Relaxed surfaces of LiCs7Sn8 (Pa-3)

Miller indices refer to the conventional cell with roughly a = 14.2 Å. A slab's termination, or an adsorbate's site, needn't be the most stable one. Unless it was free, the lattice is the bulk crystal's, which may come from another functional.

A (100) slab (28 Cs, 4 Li and 32 Sn atoms), relaxed in r2SCAN with the first 28 atoms held:
64
Lattice="14.5149 0 0 0 14.5149 0 0 0 31.5784" pbc="T T F"
Sn 2.88 0.885 12.835
Cs 11.228 2.773 12.81
Sn 4.377 8.143 12.835
Cs 10.544 10.03 12.81
Sn 0.674 2.88 13.046
Sn 6.583 10.138 13.046
Cs 6.608 3.97 14.933
Cs 0.649 11.228 14.933
Sn 0.885 0.674 15.041
Sn 2.841 2.841 15.001
Sn 6.372 7.932 15.041
Sn 4.417 10.098 15.001
Cs 10.03 6.608 15.447
Cs 11.742 13.866 15.447
Cs 2.773 6.608 16.131
Cs 4.484 13.866 16.131
Sn 8.143 0.674 16.538
Sn 13.63 7.932 16.538
Sn 10.098 2.841 16.577
Cs 13.866 3.97 16.645
Sn 11.674 10.098 16.577
Cs 7.907 11.228 16.645
Sn 7.932 2.88 18.533
Sn 13.841 10.138 18.533
Sn 10.138 0.885 18.744
Sn 11.635 8.143 18.744
Cs 3.97 2.773 18.769
Cs 3.287 10.03 18.769
Cs 10.068 0.781 8.352
Cs 11.705 8.038 8.352
Sn 10.391 4.487 9.328
Sn 8.188 6.38 9.251
Sn 11.381 11.745 9.328
Sn 13.585 13.637 9.251
Cs 14.036 2.837 9.405
Cs 7.737 10.094 9.405
Sn 8.134 4.192 11.21
Sn 13.638 11.45 11.21
Cs 4.209 4.437 11.408
Cs 3.049 11.694 11.408
Sn 10.145 6.377 11.564
Sn 11.628 13.634 11.564
Li 7.296 7.174 12.136
Li 14.477 14.431 12.136
Cs 14.209 7.225 12.64
Cs 7.564 14.483 12.64
Cs 6.951 7.225 18.939
Cs 0.306 14.483 18.939
Li 0.038 7.174 19.442
Li 7.219 14.431 19.442
Sn 2.887 6.377 20.014
Sn 4.37 13.634 20.014
Cs 11.466 4.437 20.171
Cs 10.306 11.694 20.171
Sn 0.876 4.192 20.368
Sn 6.381 11.45 20.368
Cs 6.778 2.837 22.173
Cs 0.479 10.094 22.173
Sn 3.134 4.487 22.251
Sn 0.93 6.38 22.328
Sn 4.123 11.745 22.251
Sn 6.327 13.637 22.328
Cs 2.81 0.781 23.227
Cs 4.447 8.038 23.227

A (210) slab (56 Cs, 8 Li and 64 Sn atoms), relaxed in r2SCAN with the first 40 atoms held:
128
Lattice="14.5149 0 0 0 32.4563 0 0 0 29.3625" pbc="T T F"
Sn 11.674 0.566 12.706
Sn 10.098 16.794 12.706
Sn 13.63 8.766 12.79
Sn 8.143 24.994 12.79
Cs 0.649 2.541 12.981
Cs 6.608 18.769 12.981
Cs 10.03 10.333 13.486
Cs 11.742 26.561 13.486
Sn 11.635 6.698 13.588
Cs 3.97 14.803 13.626
Sn 7.932 15.062 13.616
Sn 10.138 22.927 13.588
Cs 3.287 31.031 13.626
Sn 13.841 31.29 13.616
Cs 7.907 1.01 13.747
Cs 13.866 17.238 13.747
Cs 2.773 9.722 13.792
Cs 4.484 25.95 13.792
Li 0 6.491 14.681
Cs 7.257 6.491 14.681
Cs 0 22.719 14.681
Li 7.257 22.719 14.681
Cs 11.742 3.261 15.571
Cs 6.608 11.972 15.616
Cs 10.03 19.489 15.571
Cs 0.649 28.2 15.616
Sn 0.674 14.148 15.747
Cs 11.228 14.407 15.737
Sn 6.583 30.377 15.747
Cs 10.544 30.636 15.737
Sn 2.88 6.284 15.774
Sn 4.377 22.512 15.774
Cs 4.484 2.65 15.876
Cs 2.773 18.878 15.876
Cs 13.866 10.441 16.381
Cs 7.907 26.67 16.381
Sn 0.885 4.217 16.572
Sn 6.372 20.445 16.572
Sn 2.841 12.417 16.656
Sn 4.417 28.645 16.656
Li 6.418 2.479 8.093
Cs 2.608 31.267 8.887
Cs 0.183 3.19 9.034
Sn 6.19 11.131 9.069
Cs 11.617 16.266 9.134
Cs 6.582 24.415 9.053
Cs 4.364 15.879 9.224
Sn 1.059 27.353 9.161
Sn 4.001 2.648 9.277
Cs 0.64 9.095 9.276
Cs 9.909 11.268 9.348
Sn 2.471 19.524 9.331
Cs 0.194 23.176 9.355
Cs 11.851 27.172 9.373
Cs 9.863 32.328 9.354
Cs 7.532 7.385 9.58
Sn 6.058 0.519 10.048
Sn 4.275 9.215 10.088
Sn 0.602 17.426 10.132
Sn 3.096 25.565 10.161
Sn 6.568 3.478 10.678
Sn 8.145 15.778 10.736
Sn 13.631 32.043 10.716
Sn 11.645 7.782 10.821
Sn 10.117 23.981 10.84
Sn 4.1 12.012 10.936
Cs 11.233 20.171 10.95
Cs 10.453 4.05 11.125
Sn 2.991 28.272 11.193
Li 7.033 13.058 11.371
Li 0.14 29.179 11.427
Sn 0.578 20.044 11.57
Sn 13.844 6.018 11.669
Cs 3.394 5.883 11.821
Cs 0.228 13.545 11.848
Sn 7.947 22.22 11.764
Cs 3.951 21.999 11.855
Cs 6.94 28.912 11.886
Sn 11.656 30.185 11.932
Sn 4.491 1.936 12.027
Sn 6.295 10.229 11.981
Sn 10.171 13.966 11.982
Sn 2.798 18.184 11.977
Sn 0.896 26.301 12.002
Sn 11.748 27.274 17.336
Sn 8.153 2.91 17.36
Sn 10.055 11.026 17.386
Sn 2.913 15.244 17.38
Sn 13.553 18.982 17.382
Sn 4.399 31.482 17.431
Cs 14.198 0.298 17.476
Cs 11.209 7.212 17.508
Cs 7.485 15.665 17.514
Cs 10.652 23.328 17.541
Sn 0.69 6.99 17.599
Sn 6.586 23.193 17.694
Sn 7.836 9.167 17.793
Li 7.397 0.032 17.935
Li 14.291 16.153 17.991
Sn 10.248 0.939 18.169
Cs 3.195 25.16 18.237
Cs 3.976 9.039 18.412
Sn 11.358 17.198 18.426
Sn 2.859 5.23 18.523
Sn 4.388 21.429 18.541
Sn 0.887 13.433 18.626
Sn 6.373 29.624 18.646
Sn 13.826 25.732 18.685
Sn 10.354 3.645 19.202
Sn 7.86 11.785 19.231
Sn 11.533 19.996 19.275
Sn 13.316 28.692 19.315
Cs 0.275 21.826 19.783
Cs 4.593 2.038 19.99
Cs 7.451 6.034 20.008
Sn 9.728 9.687 20.031
Cs 2.651 17.943 20.014
Cs 2.606 29.339 20.009
Cs 11.621 13.332 20.139
Cs 7.898 20.115 20.086
Sn 11.258 26.562 20.086
Sn 8.317 1.857 20.201
Cs 4.36 12.944 20.228
Cs 13.84 4.795 20.309
Sn 13.448 18.08 20.294
Cs 7.441 26.02 20.328
Cs 9.866 30.4 20.476
Li 13.675 26.732 21.269
